Relaxed surfaces of BeGeSb2 (I-42d)

Miller indices refer to the conventional cell with roughly a = 5.9 Å, c = 11.9 Å. A slab's termination, or an adsorbate's site, needn't be the most stable one. Unless it was free, the lattice is the bulk crystal's, which may come from another functional.

A (112) slab (8 Be, 8 Ge and 16 Sb atoms), relaxed in r2SCAN+rVV10 with the first 16 atoms held:
32
Lattice="7.1878 0 0 0 8.2743 0 0 0 25.3765" pbc="T T F"
Sb 2.464 4.013 10.523
Sb 6.057 6.33 10.523
Sb 2.321 0.124 10.726
Sb 5.915 1.945 10.726
Be 0 0 11.47
Be 3.594 2.069 11.47
Ge 0 4.137 11.47
Ge 3.594 6.206 11.47
Sb 3.676 2.192 13.906
Sb 0.082 8.15 13.906
Sb 7.127 4.261 14.109
Sb 3.534 6.082 14.109
Ge 4.806 0 14.853
Ge 1.213 2.069 14.853
Be 4.806 4.137 14.853
Be 1.213 6.206 14.853
Sb 1.212 2.119 6.972
Sb 4.806 8.224 6.972
Sb 4.688 4.273 7.675
Sb 1.094 6.07 7.675
Be 2.339 4.034 8.015
Be 5.933 6.309 8.015
Ge 2.41 0.029 8.075
Ge 6.004 2.04 8.075
Sb 4.808 4.149 17.302
Sb 1.214 6.194 17.302
Sb 4.817 0.012 17.505
Sb 1.223 2.056 17.505
Be 6.004 2.112 17.669
Be 2.41 8.231 17.669
Ge 2.461 4.19 18.606
Ge 6.055 6.153 18.606

A (211) slab (10 Be, 10 Ge and 20 Sb atoms), relaxed in r2SCAN+rVV10 with the first 15 atoms held:
40
Lattice="7.1878 0 0 0.0439 10.9602 0 0 0 26.8841" pbc="T T F"
Sb 2.486 2.214 11.367
Ge 3.638 8.618 11.61
Sb 1.174 9.448 12.082
Ge 2.425 4.704 12.248
Sb 7.149 5.628 12.491
Be 1.213 0.79 12.887
Sb 6.079 1.527 13.053
Be 0.044 7.837 13.525
Sb 4.911 8.48 13.921
Ge 6.019 3.923 14.164
Sb 3.555 4.753 14.636
Ge 4.806 0.01 14.802
Sb 2.343 0.933 15.045
Be 3.638 7.056 15.441
Sb 1.317 7.792 15.607
Sb 2.3 3.968 7.409
Sb 1.19 10.895 7.794
Ge 4.18 2.295 7.979
Be 3.484 0.124 8.285
Sb 7.098 6.934 8.471
Be 2.051 5.956 8.825
Ge 1.143 2.251 9.056
Sb 5.96 3.26 9.58
Ge 0.195 9.264 9.63
Sb 4.935 10.267 10.016
Be 6.1 5.586 10.262
Sb 3.744 6.227 10.503
Be 4.797 1.576 10.981
Be 2.5 3.125 16.146
Sb 0.156 3.754 16.507
Ge 1.27 10.144 16.785
Sb 5.897 0.089 17.225
Ge 0.183 6.265 17.36
Be 5.608 2.496 17.589
Sb 4.933 7.167 17.577
Be 4.452 9.398 18.213
Sb 3.435 2.91 18.52
Ge 3.411 5.462 18.736
Sb 2.28 9.681 19.216
Sb 1.429 6.908 19.652

A (116) slab (12 Be, 12 Ge and 24 Sb atoms), relaxed in r2SCAN+rVV10 with the first 16 atoms held:
48
Lattice="8.2743 0 0 0 13.7329 0 0 0 23.6293" pbc="T T F"
Ge 2.069 1.904 10.681
Be 6.206 1.904 10.681
Ge 0 8.77 10.681
Be 4.137 8.77 10.681
Sb 1.945 4.514 11.071
Sb 0.124 11.381 11.071
Sb 6.33 4.29 11.177
Sb 4.013 11.157 11.177
Be 0 5.031 12.452
Ge 4.137 5.031 12.452
Be 2.069 11.898 12.452
Ge 6.206 11.898 12.452
Sb 6.082 0.775 12.842
Sb 4.261 7.642 12.842
Sb 2.192 0.551 12.948
Sb 8.15 7.418 12.948
Sb 4.027 5.236 7.304
Sb 6.315 12.103 7.304
Sb 0.039 5.329 7.39
Sb 2.03 12.195 7.39
Ge 1.029 3.011 7.752
Be 3.316 3.041 7.813
Ge 1.039 9.877 7.752
Be 7.026 9.908 7.813
Be 2.117 5.58 8.823
Ge 6.12 5.583 8.837
Ge 4.223 12.449 8.837
Be 8.226 12.446 8.823
Sb 8.161 1.19 9.35
Sb 4.26 1.363 9.303
Sb 2.181 8.057 9.35
Sb 6.083 8.229 9.303
Be 4.188 1.14 14.256
Ge 8.234 1.238 14.297
Be 6.154 8.007 14.256
Ge 2.109 8.105 14.297
Sb 3.992 3.531 14.703
Sb 0.115 3.927 14.669
Sb 6.351 10.397 14.703
Sb 1.953 10.794 14.669
Be 2.181 4.818 15.587
Ge 6.087 4.775 15.606
Ge 4.256 11.641 15.606
Be 8.162 11.684 15.587
Sb 4.813 0.203 16.548
Sb 5.53 7.07 16.548
Sb 7.711 0.07 16.634
Sb 2.632 6.936 16.634

A (301) slab (24 Be, 24 Ge and 48 Sb atoms), relaxed in r2SCAN+rVV10 with the first 34 atoms held:
96
Lattice="11.7017 0 0 -2.9254 17.8742 0 0 0 25.8239" pbc="T T F"
Sb 1.638 16.185 10.988
Sb 7.489 16.185 10.988
Ge 2.925 8.698 11.228
Ge 8.776 8.698 11.228
Sb 1.463 1.239 11.296
Sb 7.314 1.239 11.296
Be 0 11.597 11.709
Be 5.851 11.597 11.709
Sb 4.213 4.109 11.95
Sb 10.064 4.109 11.95
Be 2.925 14.496 12.19
Be 8.776 14.496 12.19
Sb 1.463 6.98 12.604
Sb 7.314 6.98 12.604
Ge 0 17.395 12.671
Ge 5.851 17.395 12.671
Sb -1.287 9.908 12.912
Sb 4.563 9.908 12.912
Ge 0 2.42 13.152
Ge 5.851 2.42 13.152
Sb 1.463 12.836 13.22
Sb 7.314 12.836 13.22
Be 2.925 5.32 13.633
Be 8.776 5.32 13.633
Sb -1.638 15.706 13.874
Sb 4.213 15.706 13.874
Be 0 8.219 14.114
Be 5.851 8.219 14.114
Sb 4.388 0.703 14.528
Sb 10.239 0.703 14.528
Ge 2.925 11.118 14.595
Ge 8.776 11.118 14.595
Sb 1.638 3.631 14.836
Sb 7.489 3.631 14.836
Sb -0.925 11.272 7.134
Sb 1.278 13.166 7.469
Sb 7.793 14.261 7.49
Sb -1.793 16.256 7.935
Sb 4.741 17.227 8.017
Ge 10.423 3.57 8.102
Ge 4.644 3.6 8.251
Sb 4.008 1.191 8.536
Be 3.267 5.384 8.528
Be 9.154 5.429 8.474
Be -0.285 9.5 8.64
Sb 9.931 1.105 8.797
Ge 3.286 11.667 8.771
Ge 8.924 12.241 8.833
Be 4.965 9.929 8.869
Sb 1.207 4.257 9.02
Sb 7.123 4.358 9.013
Ge 5.897 15.108 9.211
Sb 4.302 7.506 9.291
Sb 10.218 7.458 9.324
Ge 0.01 14.8 9.311
Be 5.891 0.022 9.676
Be -2.797 17.684 9.735
Sb 7.161 10.489 9.926
Sb 1.374 10.407 10.087
Be 2.982 2.871 10.192
Be 8.824 2.928 10.216
Sb 4.403 13.303 10.598
Ge 0.022 5.81 10.781
Ge 5.852 5.859 10.764
Sb -1.434 13.249 10.828
Sb 4.424 6.56 14.996
Ge 5.867 13.991 15.029
Ge 0.009 13.976 15.075
Sb 10.25 6.515 15.224
Be 2.971 16.931 15.633
Be 8.837 16.906 15.604
Sb 7.216 9.42 15.741
Sb 1.317 9.32 15.896
Be 8.833 1.933 16.148
Be 3.042 2.12 16.087
Ge 5.872 5.016 16.518
Sb -1.514 12.29 16.531
Sb 4.336 12.376 16.5
Ge 0.035 4.704 16.611
Sb 1.206 15.542 16.819
Sb 7.125 15.479 16.797
Sb 1.149 0.83 17.044
Ge 3.078 7.57 16.986
Be -0.877 9.87 16.954
Ge 9.129 8.15 17.051
Be 5.549 10.332 17.181
Sb 6.936 0.766 17.271
Be 9.129 14.358 17.335
Be 3.287 14.453 17.312
Ge 4.651 16.24 17.579
Ge -1.294 16.224 17.708
Sb 10.587 2.594 17.828
Sb 4.062 3.551 17.876
Sb 1.943 5.547 18.321
Sb 7.122 6.66 18.363
Sb 4.919 8.553 18.686

A (323) slab (14 Be, 14 Ge and 28 Sb atoms), relaxed in r2SCAN+rVV10 with the first 21 atoms held:
56
Lattice="10.9603 0 0 -4.7425 12.2447 0 0 0 24.6772" pbc="T T F"
Ge 9.399 0.793 10.416
Sb 6.207 4.404 10.468
Be 5.48 2.097 10.791
Sb 2.195 5.755 11.068
Be 1.562 3.401 11.165
Ge 8.603 4.704 11.54
Sb -1.536 7.215 11.487
Sb 5.599 8.472 11.638
Ge 4.685 6.008 11.915
Sb 1.493 9.619 11.968
Be 0.766 7.312 12.29
Sb -2.519 10.971 12.567
Be -3.152 8.616 12.665
Sb 9.453 0.186 12.987
Ge 3.89 9.919 13.039
Sb 5.628 1.442 13.137
Ge -0.029 11.223 13.414
Sb 1.522 2.59 13.467
Be 0.795 0.282 13.789
Sb 8.47 3.941 14.066
Be 7.837 1.586 14.164
Sb 3.982 5.128 7.128
Sb 0.024 6.425 7.32
Sb 6.971 7.699 7.887
Ge 2.335 3.397 8.111
Be 0.198 4.214 8.209
Be 5.938 5.649 8.454
Sb -0.721 10.279 8.518
Ge 2.356 6.659 8.561
Sb 6.194 11.6 8.79
Ge -1.585 7.812 8.912
Sb 3.278 9.081 8.93
Be 5.641 9.24 9.198
Be 1.468 10.456 9.615
Sb 6.894 0.498 9.782
Sb 3.198 1.888 10.024
Ge -2.433 11.64 10.003
Sb -0.684 3.243 10.186
Sb 4.687 5.373 14.511
Ge 3.857 2.835 14.619
Sb 0.726 6.815 14.697
Be 7.05 5.697 14.839
Ge 0.046 4.25 14.878
Sb 7.743 7.955 15.029
Be 3.04 7.003 15.183
Sb 3.821 9.234 15.598
Sb -0.013 10.655 15.996
Sb -3.905 11.588 16.126
Be 2.387 11.079 16.218
Ge -0.898 8.092 16.421
Be 3.048 0.085 16.594
Sb 7.602 1.154 16.664
Ge 10.164 1.19 16.821
Ge 6.198 9.167 16.855
Sb 3.345 2.413 17.188
Sb 0.581 3.356 17.355

A (113) slab (16 Be, 16 Ge and 32 Sb atoms), relaxed in r2SCAN+rVV10 with the first 24 atoms held:
64
Lattice="8.2743 0 0 4.1372 17.0949 0 0 0 25.3894" pbc="T T F"
Sb 4.261 10.686 10.696
Sb 8.15 10.506 10.867
Ge 4.137 8.084 11.137
Be 8.274 8.084 11.137
Sb 10.219 14.209 11.407
Sb 6.33 14.029 11.578
Be 6.206 11.607 11.848
Ge 10.343 11.607 11.848
Sb 8.398 0.637 12.119
Sb 4.013 0.457 12.289
Ge 4.137 15.129 12.56
Be 8.274 15.129 12.56
Sb 6.082 4.16 12.83
Sb 2.192 3.98 13
Be 2.069 1.557 13.271
Ge 6.206 1.557 13.271
Sb 8.398 7.682 13.541
Sb 4.013 7.502 13.712
Be 4.137 5.08 13.982
Ge 8.274 5.08 13.982
Sb 6.082 11.205 14.252
Sb 10.467 11.025 14.423
Ge 6.206 8.603 14.693
Be 10.343 8.603 14.693
Sb 10.41 10.377 6.827
Sb 6.263 10.461 6.881
Sb 8.347 13.724 7.709
Ge 5.216 8.401 7.961
Be 2.963 8.516 8.063
Be 4.142 10.822 8.25
Ge 8.386 11.156 8.312
Sb 2.016 0.129 8.39
Sb 4.011 13.253 8.42
Be 10.288 14.568 8.937
Ge 6.236 14.641 8.98
Sb 4.237 3.639 9.053
Sb 10.534 16.955 9.063
Ge 4.138 1.061 9.702
Be 8.4 1.078 9.657
Sb 8.117 3.454 9.738
Sb 1.955 7.22 9.927
Sb 6.315 7.102 10.034
Be 6.09 4.631 10.338
Ge 2.131 4.565 10.357
Sb 8.231 14.722 14.969
Sb 4.097 14.557 15.157
Be 4.172 12.11 15.423
Ge 8.245 12.119 15.438
Be 10.32 15.745 15.577
Sb 2.052 1.004 15.661
Sb 6.213 1.051 15.877
Be 8.322 2.166 16.272
Sb 4.06 4.539 16.377
Ge 6.189 15.56 16.534
Sb 8.268 4.568 16.597
Be 6.115 5.565 16.963
Sb 10.185 8.209 17.127
Ge 4.04 1.987 17.187
Sb 6.285 7.939 17.303
Ge 4.163 9.434 17.662
Be 8.149 9.408 17.682
Sb 4.811 11.889 17.904
Ge 2.126 5.582 17.953
Sb 7.707 11.741 18.024

A (213) slab (10 Be, 10 Ge and 20 Sb atoms), relaxed in r2SCAN+rVV10 with the first 14 atoms held:
40
Lattice="7.1878 0 0 2.3813 12.8643 0 0 0 24.823" pbc="T T F"
Ge 4.806 7.093 10.611
Sb 7.127 11.4 11.013
Ge 8.4 9.089 11.155
Sb 1.152 0.293 11.492
Be 4.806 11.085 11.699
Sb 4.889 2.342 11.841
Be 6.019 0.216 12.243
Sb 1.295 4.577 12.45
Ge 2.425 2.212 12.787
Sb 4.746 6.519 13.189
Ge 6.019 4.208 13.331
Sb 8.34 8.276 13.668
Be 2.425 6.204 13.875
Sb 4.889 10.325 14.017
Sb 5.939 10.449 6.702
Sb 2.437 12.272 7.354
Sb 3.714 1.539 8.029
Be 6.655 8.735 8.03
Be 3.927 10.486 8.084
Ge 7.212 12.037 8.436
Ge 1.291 1.107 8.971
Sb 3.619 5.303 9.127
Sb 7.137 3.346 9.26
Be 4.762 3.183 9.502
Sb 7.283 7.2 9.698
Be 1.383 5.117 9.998
Sb 3.678 9.467 10.258
Be 6.006 8.219 14.309
Sb 8.328 12.5 14.635
Ge 2.406 10.194 14.955
Sb 2.485 1.459 15.352
Be 7.27 1.43 15.523
Sb 6.097 3.507 15.892
Ge 6.008 11.933 15.908
Be 3.707 3.401 16.095
Sb 2.469 5.435 16.223
Sb 6.376 7.61 16.644
Sb 8.891 9.291 17.411
Ge 3.661 7.45 17.486
Ge 7.314 5.257 17.583

A (102) slab (10 Be, 10 Ge and 20 Sb atoms), relaxed in r2SCAN+rVV10:
40
Lattice="5.8508 0 0 0 16.5867 0 0 0 22.8217" pbc="T T F"
Sb 1.393 4.196 7.006
Sb 1.508 8.269 6.98
Sb 1.353 12.287 7.013
Sb 1.3 16.532 7.095
Be 2.616 6.228 7.646
Be 2.62 10.31 7.674
Ge 2.66 2.042 7.772
Ge 2.601 14.358 7.78
Sb 4.537 10.516 9.125
Ge 0.158 8.314 9.21
Ge 0.081 4.186 9.334
Sb 4.313 6.274 9.326
Be 0.206 12.446 9.273
Sb 4.681 14.483 9.363
Be 0.117 16.557 9.351
Sb 4.543 1.937 9.534
Sb 1.547 0.089 11.335
Ge 3.067 10.396 11.336
Be 2.985 2.059 11.446
Sb 1.732 4.156 11.411
Be 2.985 6.253 11.376
Sb 1.401 12.45 11.411
Sb 1.547 8.223 11.487
Ge 3.067 14.503 11.486
Sb 4.543 6.375 13.288
Sb 4.313 2.039 13.496
Ge 0.081 4.126 13.488
Be 0.117 8.343 13.471
Sb 4.681 10.416 13.459
Be 0.206 12.453 13.549
Ge 0.158 16.585 13.612
Sb 4.537 14.384 13.697
Ge 2.601 10.541 15.042
Ge 2.66 6.27 15.05
Be 2.62 14.589 15.148
Be 2.616 2.085 15.176
Sb 1.3 8.367 15.727
Sb 1.508 0.044 15.841
Sb 1.393 4.116 15.816
Sb 1.353 12.612 15.808

A (114) slab (10 Be, 10 Ge and 20 Sb atoms), relaxed in r2SCAN+rVV10 with the first 16 atoms held:
40
Lattice="8.2743 0 0 4.1372 10.1495 0 0 0 25.2051" pbc="T T F"
Sb 4.261 9.446 10.734
Ge 4.137 6.808 10.806
Be 8.274 6.808 10.806
Sb 8.15 9.244 10.877
Sb 6.082 2.685 11.932
Be 2.069 0.047 12.004
Ge 6.206 0.047 12.004
Sb 2.192 2.483 12.075
Sb 8.398 6.073 13.13
Be 4.137 3.435 13.202
Ge 8.274 3.435 13.202
Sb 4.013 5.871 13.273
Sb 6.082 9.462 14.328
Ge 6.206 6.823 14.399
Be 10.343 6.823 14.399
Sb 10.467 9.26 14.471
Sb 10.433 9.731 6.869
Sb 6.266 9.78 6.952
Ge 5.223 7.596 7.746
Be 11.239 7.705 7.843
Sb 4.247 2.738 8.148
Ge 4.262 0.11 8.442
Be 4.145 9.991 8.35
Sb 8.1 2.225 8.869
Ge 2.115 3.431 9.504
Be 6.117 3.484 9.529
Sb 10.222 6.129 9.482
Sb 6.33 5.98 9.582
Sb 4.045 2.675 15.527
Be 0.042 0.049 15.619
Ge 4.097 0.035 15.638
Sb 8.258 2.52 15.707
Be 6.145 3.487 16.251
Sb 10.182 6.063 16.754
Sb 6.296 5.795 16.891
Ge 2.066 3.343 17.263
Ge 4.16 7.195 17.463
Be 8.159 7.187 17.479
Sb 4.806 9.592 18.038
Sb 7.704 9.447 18.146

A (211) slab (20 Be, 20 Ge and 40 Sb atoms), relaxed in r2SCAN+rVV10 with the first 32 atoms held:
80
Lattice="10.9603 0 0 -0.0576 14.3754 0 0 0 27.0503" pbc="T T F"
Be 6.247 4.788 11.137
Be 6.218 11.975 11.137
Sb 6.88 7.111 11.533
Sb 6.851 14.299 11.533
Ge 2.328 5.985 11.776
Ge 2.299 13.172 11.776
Sb 3.177 1.264 12.248
Sb 3.148 8.451 12.248
Ge 9.37 7.181 12.414
Ge 9.341 14.369 12.414
Sb 10.313 2.461 12.657
Sb 10.284 9.649 12.657
Be 5.48 1.191 13.053
Be 5.451 8.378 13.053
Sb 6.207 3.515 13.219
Sb 6.178 10.702 13.219
Be 1.562 2.388 13.691
Be 1.533 9.575 13.691
Sb 2.195 4.711 14.087
Sb 2.166 11.899 14.087
Ge 8.603 3.584 14.33
Ge 8.575 10.772 14.33
Sb 9.424 6.051 14.802
Sb 9.395 13.239 14.802
Ge 4.685 4.781 14.968
Ge 4.656 11.969 14.968
Sb 5.628 0.061 15.211
Sb 5.599 7.249 15.211
Be 0.766 5.978 15.607
Be 0.738 13.166 15.607
Sb 1.522 1.114 15.773
Sb 1.493 8.302 15.773
Sb 1.309 12.32 7.203
Sb 8.608 7.373 7.466
Ge 6.641 12.206 7.726
Sb 8.519 14.044 7.712
Sb 4.488 1.031 7.876
Sb 4.649 8.486 7.958
Ge 7.011 5.447 8.142
Be 3.325 13.2 8.248
Be 4.849 6.149 8.443
Be -0.041 14.03 8.374
Be 10.616 7.654 8.8
Sb 0.729 9.895 8.814
Ge 6.864 1.073 9.142
Sb 0.544 1.875 9.181
Ge 6.965 8.474 9.241
Sb 7.891 10.915 9.629
Sb 7.836 3.524 9.667
Ge 3.082 2.2 9.771
Ge 3.116 9.52 9.855
Sb 3.965 4.718 10.139
Sb 4.024 11.975 10.166
Be 10.172 3.532 10.398
Be 10.153 10.77 10.498
Sb 10.912 5.955 10.577
Sb 10.858 13.125 10.68
Be 7.712 14.308 16.211
Be 7.815 7.16 16.311
Sb 8.429 2.242 16.592
Sb 8.537 9.501 16.692
Ge 3.839 8.287 16.915
Ge 3.966 1.118 16.964
Sb 4.747 3.663 17.373
Sb 4.686 10.773 17.359
Ge 0.118 9.721 17.56
Ge 10.804 1.847 17.701
Be 7.153 3.965 17.696
Be 7.064 11.103 17.717
Sb 0.78 4.392 17.798
Sb 0.801 12.339 17.908
Be 3.002 5.06 18.323
Be 3.239 12.451 18.353
Sb 7.483 13.33 18.423
Sb 7.584 6.141 18.612
Ge 10.139 6.15 18.756
Sb 4.682 14.245 19.207
Sb 3.346 7.235 19.307
Ge 10.12 14.13 19.411
Sb 0.601 8.139 19.701

A (111) slab (12 Be, 12 Ge and 24 Sb atoms), relaxed in r2SCAN+rVV10 with the first 19 atoms held:
48
Lattice="8.2743 0 0 -4.1372 12.4622 0 0 0 25.6167" pbc="T T F"
Be 0 6.918 10.672
Ge 4.137 6.918 10.672
Sb 4.261 2.114 11.043
Sb -0.124 2.032 11.276
Ge 2.069 3.459 11.647
Be 6.206 3.459 11.647
Sb -2.192 11.117 12.018
Sb 2.192 11.035 12.252
Be 0 0 12.623
Ge 4.137 0 12.623
Sb 0.124 7.658 12.994
Sb 4.013 7.576 13.228
Ge -2.069 9.003 13.599
Be 2.069 9.003 13.599
Sb 6.082 4.199 13.969
Sb 2.192 4.117 14.203
Ge 0 5.544 14.574
Be 4.137 5.544 14.574
Sb 0.124 0.741 14.945
Sb 4.022 3.313 7.016
Sb 0.088 3.357 7.016
Sb 1.999 12.389 7.937
Ge 6.135 4.262 8.048
Be 2.083 4.254 8.095
Be 4.285 1.397 8.644
Sb 2.276 0.046 8.698
Ge -0.018 1.309 8.713
Sb 4.185 8.943 8.96
Sb -0.148 9.037 9.599
Be -2.17 10.332 9.633
Ge 2.081 10.392 9.665
Sb 1.946 5.581 10.081
Sb 6.321 5.507 10.323
Sb 3.973 0.716 15.163
Ge 6.217 2.083 15.521
Be 2.022 2.141 15.599
Sb 2.055 9.725 15.956
Be 0.008 10.941 16.021
Sb -2.108 9.793 16.153
Sb 4.079 6.38 16.93
Ge 4.042 11.315 16.865
Be -2.098 7.519 16.965
Sb -0.05 6.278 17.121
Ge 4.033 3.949 17.819
Be -0.014 3.97 17.809
Ge 2.009 7.827 17.856
Sb 1.919 2.527 18.083
Sb 6.262 2.575 18.109

A (323) slab (14 Be, 14 Ge and 28 Sb atoms), relaxed in r2SCAN+rVV10 with the first 21 atoms held:
56
Lattice="10.9603 0 0 -4.7425 12.2447 0 0 0 24.4527" pbc="T T F"
Sb -0.676 10.286 10.289
Ge -1.59 7.823 10.566
Sb 6.178 11.434 10.619
Be 5.451 9.126 10.941
Sb 6.909 0.54 11.218
Be 1.533 10.43 11.316
Sb 3.177 2 11.638
Ge -2.386 11.734 11.69
Sb -0.648 3.257 11.788
Ge 9.399 0.793 12.065
Sb 6.207 4.404 12.118
Be 5.48 2.097 12.44
Sb 2.195 5.755 12.717
Be 1.562 3.401 12.815
Sb -1.536 7.215 13.137
Ge 8.603 4.704 13.19
Sb 5.599 8.472 13.287
Ge 4.685 6.008 13.565
Sb 1.493 9.619 13.617
Be 0.766 7.312 13.939
Sb -2.519 10.971 14.217
Ge 6.321 8.423 7.144
Sb 3.962 12.175 7.096
Sb 4.649 1.118 7.431
Sb -3.313 10.675 7.496
Ge 4.272 9.747 7.956
Be -1.122 11.305 8.168
Be 10.877 0.102 8.252
Sb 0.612 2.362 8.516
Sb 3.981 5.108 8.601
Ge 7.008 1.252 8.671
Ge 3.158 2.628 9.041
Sb 7.843 3.741 8.988
Sb -0.063 6.39 8.951
Be -0.766 4.085 9.413
Sb 6.853 7.592 9.731
Be 6.14 5.228 9.755
Ge 2.307 6.423 10.153
Sb 3.108 8.973 10.17
Be -3.194 8.597 14.369
Sb 9.37 0.132 14.637
Sb 5.427 1.364 14.797
Ge 3.875 9.811 14.752
Be 0.748 0.455 14.96
Sb 1.633 2.664 15.17
Be 7.739 1.772 15.274
Ge -0.017 11.059 15.374
Sb 8.501 4.045 15.77
Ge 0.13 4.602 16.062
Sb 4.656 5.202 16.102
Be 6.958 5.788 16.416
Sb 0.707 7.043 16.491
Ge 3.927 2.675 16.577
Be 3.144 7.004 16.626
Sb 7.15 8.117 16.679
Sb 4.415 9.008 17.198
